Relaxed structures from a DFT study of the reaction Cl* + H* → HCl(g) (recombinative desorption) at the two atoms of one dimer (Ge-Cl and Ge-H) on otherwise H-covered Ge(001)-2×1, strained by +1.5% in its plane

They can include metastable forms and reference structures, such as a clean host or a free molecule. Learned potentials proposed many of the starting structures, and made any amorphous part.

A slab (ClGe112H47), relaxed in r2SCAN+rVV10 with the first 64 atoms held:
160
Lattice="16.241 0 0 0 16.241 0 0 0 25" pbc="T T F"
H 2.03 0.848 6
H 6.09 0.848 6
H 10.151 0.848 6
H 14.211 0.848 6
H 2.03 3.212 6
H 6.09 3.212 6
H 10.151 3.212 6
H 14.211 3.212 6
H 2.03 4.908 6
H 6.09 4.908 6
H 10.151 4.908 6
H 14.211 4.908 6
H 2.03 7.272 6
H 6.09 7.272 6
H 10.151 7.272 6
H 14.211 7.272 6
H 2.03 8.969 6
H 6.09 8.969 6
H 10.151 8.969 6
H 14.211 8.969 6
H 2.03 11.333 6
H 6.09 11.333 6
H 10.151 11.333 6
H 14.211 11.333 6
H 2.03 13.029 6
H 6.09 13.029 6
H 10.151 13.029 6
H 14.211 13.029 6
H 2.03 15.393 6
H 6.09 15.393 6
H 10.151 15.393 6
H 14.211 15.393 6
Ge 2.03 2.03 6.987
Ge 6.09 2.03 6.987
Ge 10.151 2.03 6.987
Ge 14.211 2.03 6.987
Ge 2.03 6.09 6.987
Ge 6.09 6.09 6.987
Ge 10.151 6.09 6.987
Ge 14.211 6.09 6.987
Ge 2.03 10.151 6.987
Ge 6.09 10.151 6.987
Ge 10.151 10.151 6.987
Ge 14.211 10.151 6.987
Ge 2.03 14.211 6.987
Ge 6.09 14.211 6.987
Ge 10.151 14.211 6.987
Ge 14.211 14.211 6.987
Ge 0 2.03 8.387
Ge 4.06 2.03 8.387
Ge 8.12 2.03 8.387
Ge 12.181 2.03 8.387
Ge 0 6.09 8.387
Ge 4.06 6.09 8.387
Ge 8.12 6.09 8.387
Ge 12.181 6.09 8.387
Ge 0 10.151 8.387
Ge 4.06 10.151 8.387
Ge 8.12 10.151 8.387
Ge 12.181 10.151 8.387
Ge 0 14.211 8.387
Ge 4.06 14.211 8.387
Ge 8.12 14.211 8.387
Ge 12.181 14.211 8.387
Ge 4.093 0 9.78
Ge 8.088 0 9.78
Ge 12.213 0 9.78
Ge 16.209 0 9.779
Ge 4.09 4.059 9.778
Ge 8.088 4.061 9.779
Ge 12.213 4.06 9.779
Ge 16.209 4.06 9.779
Ge 4.091 8.12 9.779
Ge 8.088 8.121 9.78
Ge 12.215 8.12 9.78
Ge 16.209 8.121 9.78
Ge 4.09 12.182 9.778
Ge 8.088 12.181 9.78
Ge 12.213 12.18 9.779
Ge 16.209 12.181 9.779
Ge 2.03 0 11.085
Ge 10.151 0 11.085
Ge 2.03 4.06 11.085
Ge 10.151 4.06 11.085
Ge 2.03 8.12 11.086
Ge 10.152 8.121 11.084
Ge 2.03 12.181 11.085
Ge 10.151 12.181 11.085
Ge 6.091 0 11.269
Ge 14.211 0 11.268
Ge 6.087 4.057 11.264
Ge 14.212 4.059 11.267
Ge 6.09 8.121 11.267
Ge 14.212 8.12 11.27
Ge 6.087 12.184 11.264
Ge 14.212 12.182 11.267
Ge 2.03 2.03 12.428
Ge 10.151 2.031 12.43
Ge 2.03 6.09 12.429
Ge 10.154 6.092 12.43
Ge 10.154 10.149 12.431
Ge 2.031 10.151 12.429
Ge 2.03 14.211 12.429
Ge 10.151 14.211 12.43
Ge 6.09 2.03 12.719
Ge 14.212 2.03 12.719
Ge 6.08 6.086 12.712
Ge 14.215 6.088 12.719
Ge 6.08 10.154 12.713
Ge 14.216 10.153 12.718
Ge 6.09 14.211 12.72
Ge 14.212 14.211 12.719
Ge 0.13 2.031 13.985
Ge 3.93 2.03 13.985
Ge 8.25 2.03 13.985
Ge 12.051 2.03 13.985
Ge 0.132 6.09 13.985
Ge 3.928 6.09 13.987
Ge 8.237 6.063 13.975
Ge 12.058 6.085 13.987
Ge 0.132 10.151 13.985
Ge 3.928 10.151 13.988
Ge 8.237 10.179 13.975
Ge 12.059 10.156 13.987
Ge 0.13 14.211 13.984
Ge 3.93 14.21 13.985
Ge 8.25 14.211 13.985
Ge 12.052 14.211 13.985
Ge 0.779 0 15.223
Ge 3.282 0 15.224
Ge 8.899 0 15.223
Ge 11.402 0 15.224
Ge 0.78 4.06 15.224
Ge 3.283 4.059 15.225
Ge 8.901 4.054 15.233
Ge 11.403 4.058 15.229
Ge 0.782 8.12 15.224
Ge 3.286 8.12 15.228
Ge 8.914 8.12 15.162
Ge 11.428 8.121 15.223
Ge 0.779 12.181 15.224
Ge 3.282 12.181 15.226
Ge 8.902 12.188 15.233
Ge 11.404 12.183 15.229
H 0.263 -0.001 16.674
H 3.797 0.001 16.674
H 8.384 0 16.674
H 11.917 0 16.674
H 0.264 4.059 16.674
H 3.798 4.06 16.675
H 8.379 4.061 16.679
H 11.918 4.06 16.678
H 0.264 8.12 16.673
H 3.801 8.121 16.677
H 11.885 8.121 16.691
H 0.262 12.18 16.674
H 3.796 12.182 16.676
H 8.379 12.18 16.679
H 11.92 12.183 16.678
Cl 8.172 8.119 17.227

A slab (Ge112H46), relaxed in r2SCAN+rVV10 with the first 64 atoms held:
158
Lattice="16.241 0 0 0 16.241 0 0 0 25" pbc="T T F"
H 2.03 0.848 6
H 6.09 0.848 6
H 10.151 0.848 6
H 14.211 0.848 6
H 2.03 3.212 6
H 6.09 3.212 6
H 10.151 3.212 6
H 14.211 3.212 6
H 2.03 4.908 6
H 6.09 4.908 6
H 10.151 4.908 6
H 14.211 4.908 6
H 2.03 7.272 6
H 6.09 7.272 6
H 10.151 7.272 6
H 14.211 7.272 6
H 2.03 8.969 6
H 6.09 8.969 6
H 10.151 8.969 6
H 14.211 8.969 6
H 2.03 11.333 6
H 6.09 11.333 6
H 10.151 11.333 6
H 14.211 11.333 6
H 2.03 13.029 6
H 6.09 13.029 6
H 10.151 13.029 6
H 14.211 13.029 6
H 2.03 15.393 6
H 6.09 15.393 6
H 10.151 15.393 6
H 14.211 15.393 6
Ge 2.03 2.03 6.987
Ge 6.09 2.03 6.987
Ge 10.151 2.03 6.987
Ge 14.211 2.03 6.987
Ge 2.03 6.09 6.987
Ge 6.09 6.09 6.987
Ge 10.151 6.09 6.987
Ge 14.211 6.09 6.987
Ge 2.03 10.151 6.987
Ge 6.09 10.151 6.987
Ge 10.151 10.151 6.987
Ge 14.211 10.151 6.987
Ge 2.03 14.211 6.987
Ge 6.09 14.211 6.987
Ge 10.151 14.211 6.987
Ge 14.211 14.211 6.987
Ge 0 2.03 8.387
Ge 4.06 2.03 8.387
Ge 8.12 2.03 8.387
Ge 12.181 2.03 8.387
Ge 0 6.09 8.387
Ge 4.06 6.09 8.387
Ge 8.12 6.09 8.387
Ge 12.181 6.09 8.387
Ge 0 10.151 8.387
Ge 4.06 10.151 8.387
Ge 8.12 10.151 8.387
Ge 12.181 10.151 8.387
Ge 0 14.211 8.387
Ge 4.06 14.211 8.387
Ge 8.12 14.211 8.387
Ge 12.181 14.211 8.387
Ge 4.093 0 9.78
Ge 8.09 0 9.78
Ge 12.216 0 9.778
Ge 16.211 0 9.777
Ge 4.088 4.06 9.778
Ge 8.085 4.06 9.777
Ge 12.211 4.062 9.783
Ge 16.204 4.062 9.781
Ge 4.091 8.12 9.779
Ge 8.095 8.121 9.78
Ge 12.225 8.12 9.78
Ge 16.208 8.121 9.779
Ge 4.088 12.181 9.778
Ge 8.085 12.181 9.777
Ge 12.211 12.178 9.783
Ge 16.204 12.18 9.781
Ge 2.031 0 11.084
Ge 10.154 0 11.082
Ge 2.027 4.06 11.084
Ge 10.142 4.057 11.086
Ge 2.03 8.12 11.084
Ge 10.161 8.12 11.084
Ge 2.027 12.181 11.084
Ge 10.142 12.183 11.087
Ge 6.093 0 11.268
Ge 14.216 0 11.265
Ge 6.087 4.053 11.262
Ge 14.208 4.067 11.277
Ge 6.094 8.12 11.262
Ge 14.219 8.12 11.278
Ge 6.087 12.188 11.262
Ge 14.209 12.173 11.277
Ge 2.031 2.03 12.428
Ge 10.157 2.027 12.426
Ge 2.029 6.09 12.427
Ge 10.193 6.096 12.438
Ge 10.193 10.144 12.44
Ge 2.029 10.151 12.427
Ge 2.031 14.211 12.428
Ge 10.157 14.214 12.426
Ge 6.092 2.029 12.721
Ge 14.214 2.029 12.714
Ge 6.078 6.088 12.706
Ge 14.2 6.095 12.737
Ge 14.2 10.146 12.736
Ge 6.078 10.153 12.706
Ge 6.092 14.212 12.721
Ge 14.214 14.212 12.714
Ge 0.131 2.031 13.983
Ge 3.931 2.029 13.984
Ge 8.257 2.026 13.981
Ge 12.059 2.034 13.981
Ge 8.229 6.048 13.99
Ge 0.129 6.092 13.982
Ge 3.927 6.088 13.984
Ge 12.058 6.178 14.044
Ge 0.13 10.149 13.982
Ge 12.058 10.063 14.044
Ge 3.927 10.152 13.984
Ge 8.228 10.194 13.991
Ge 0.131 14.21 13.983
Ge 3.931 14.211 13.984
Ge 8.257 14.216 13.981
Ge 12.059 14.207 13.981
Ge 9.227 8.121 14.842
Ge 0.779 0 15.221
Ge 3.282 0 15.223
Ge 8.91 0 15.224
Ge 11.413 0 15.219
Ge 8.946 4.04 15.226
Ge 0.779 4.062 15.221
Ge 3.281 4.058 15.223
Ge 11.447 4.083 15.208
Ge 0.782 8.121 15.222
Ge 3.284 8.12 15.222
Ge 0.779 12.179 15.221
Ge 3.281 12.183 15.223
Ge 8.946 12.202 15.226
Ge 11.447 12.158 15.208
Ge 11.604 8.121 15.609
H 0.267 -0.001 16.673
H 3.797 0.001 16.674
H 8.394 0 16.675
H 11.924 0 16.671
H 11.921 4.042 16.673
H 0.268 4.06 16.673
H 3.797 4.061 16.673
H 8.404 4.064 16.666
H 0.272 8.12 16.674
H 3.803 8.121 16.671
H 0.268 12.18 16.673
H 3.797 12.181 16.673
H 8.403 12.177 16.666
H 11.923 12.2 16.673

A slab (Ge112H46), relaxed in r2SCAN+rVV10 with the first 64 atoms held:
158
Lattice="16.241 0 0 0 16.241 0 0 0 25" pbc="T T F"
H 2.03 0.848 6
H 6.09 0.848 6
H 10.151 0.848 6
H 14.211 0.848 6
H 2.03 3.212 6
H 6.09 3.212 6
H 10.151 3.212 6
H 14.211 3.212 6
H 2.03 4.908 6
H 6.09 4.908 6
H 10.151 4.908 6
H 14.211 4.908 6
H 2.03 7.272 6
H 6.09 7.272 6
H 10.151 7.272 6
H 14.211 7.272 6
H 2.03 8.969 6
H 6.09 8.969 6
H 10.151 8.969 6
H 14.211 8.969 6
H 2.03 11.333 6
H 6.09 11.333 6
H 10.151 11.333 6
H 14.211 11.333 6
H 2.03 13.029 6
H 6.09 13.029 6
H 10.151 13.029 6
H 14.211 13.029 6
H 2.03 15.393 6
H 6.09 15.393 6
H 10.151 15.393 6
H 14.211 15.393 6
Ge 2.03 2.03 6.987
Ge 6.09 2.03 6.987
Ge 10.151 2.03 6.987
Ge 14.211 2.03 6.987
Ge 2.03 6.09 6.987
Ge 6.09 6.09 6.987
Ge 10.151 6.09 6.987
Ge 14.211 6.09 6.987
Ge 2.03 10.151 6.987
Ge 6.09 10.151 6.987
Ge 10.151 10.151 6.987
Ge 14.211 10.151 6.987
Ge 2.03 14.211 6.987
Ge 6.09 14.211 6.987
Ge 10.151 14.211 6.987
Ge 14.211 14.211 6.987
Ge 0 2.03 8.387
Ge 4.06 2.03 8.387
Ge 8.12 2.03 8.387
Ge 12.181 2.03 8.387
Ge 0 6.09 8.387
Ge 4.06 6.09 8.387
Ge 8.12 6.09 8.387
Ge 12.181 6.09 8.387
Ge 0 10.151 8.387
Ge 4.06 10.151 8.387
Ge 8.12 10.151 8.387
Ge 12.181 10.151 8.387
Ge 0 14.211 8.387
Ge 4.06 14.211 8.387
Ge 8.12 14.211 8.387
Ge 12.181 14.211 8.387
Ge 4.09 0 9.778
Ge 8.085 0 9.778
Ge 12.211 0 9.78
Ge 16.208 0 9.78
Ge 4.097 4.061 9.781
Ge 8.09 4.063 9.783
Ge 12.216 4.06 9.777
Ge 16.214 4.06 9.778
Ge 4.093 8.12 9.779
Ge 8.076 8.121 9.78
Ge 12.206 8.12 9.78
Ge 16.21 8.121 9.779
Ge 4.098 12.179 9.781
Ge 8.09 12.179 9.783
Ge 12.216 12.181 9.777
Ge 16.213 12.181 9.778
Ge 2.029 0 11.084
Ge 10.147 0 11.082
Ge 2.033 4.06 11.084
Ge 10.159 4.058 11.087
Ge 2.03 8.12 11.084
Ge 10.14 8.121 11.083
Ge 2.033 12.181 11.084
Ge 10.159 12.184 11.086
Ge 6.086 0 11.265
Ge 14.208 0 11.268
Ge 6.093 4.068 11.277
Ge 14.214 4.053 11.262
Ge 6.082 8.121 11.278
Ge 14.207 8.121 11.262
Ge 6.093 12.174 11.277
Ge 14.214 12.188 11.262
Ge 2.029 2.03 12.428
Ge 10.144 2.027 12.427
Ge 2.031 6.09 12.427
Ge 10.108 6.097 12.44
Ge 10.108 10.145 12.438
Ge 2.031 10.151 12.427
Ge 2.029 14.211 12.428
Ge 10.144 14.214 12.427
Ge 6.087 2.029 12.714
Ge 14.209 2.029 12.721
Ge 6.101 6.095 12.736
Ge 14.223 6.088 12.706
Ge 6.102 10.146 12.737
Ge 14.223 10.153 12.706
Ge 6.087 14.212 12.715
Ge 14.209 14.212 12.721
Ge 0.129 2.03 13.984
Ge 3.929 2.03 13.983
Ge 8.242 2.034 13.981
Ge 12.044 2.025 13.981
Ge 12.073 6.046 13.991
Ge 0.133 6.089 13.985
Ge 3.93 6.092 13.982
Ge 8.242 6.178 14.044
Ge 3.931 10.149 13.982
Ge 8.244 10.062 14.044
Ge 0.133 10.153 13.984
Ge 12.072 10.194 13.989
Ge 0.129 14.211 13.984
Ge 3.929 14.21 13.983
Ge 8.242 14.207 13.981
Ge 12.044 14.215 13.981
Ge 11.073 8.12 14.842
Ge 0.778 0 15.223
Ge 3.281 0 15.221
Ge 8.888 0 15.219
Ge 11.391 0 15.225
Ge 11.355 4.039 15.225
Ge 0.78 4.058 15.223
Ge 3.281 4.062 15.221
Ge 8.854 4.083 15.208
Ge 0.776 8.121 15.222
Ge 3.278 8.12 15.222
Ge 0.779 12.183 15.223
Ge 3.281 12.179 15.221
Ge 8.854 12.158 15.209
Ge 11.355 12.201 15.225
Ge 8.695 8.121 15.61
H 0.263 -0.001 16.674
H 3.793 0.001 16.673
H 8.377 -0.001 16.671
H 11.907 0 16.675
H 8.379 4.041 16.673
H 0.263 4.06 16.674
H 3.792 4.061 16.673
H 11.897 4.064 16.665
H 0.257 8.12 16.671
H 3.788 8.121 16.674
H 0.263 12.18 16.673
H 3.792 12.181 16.673
H 8.379 12.198 16.673
H 11.899 12.177 16.665
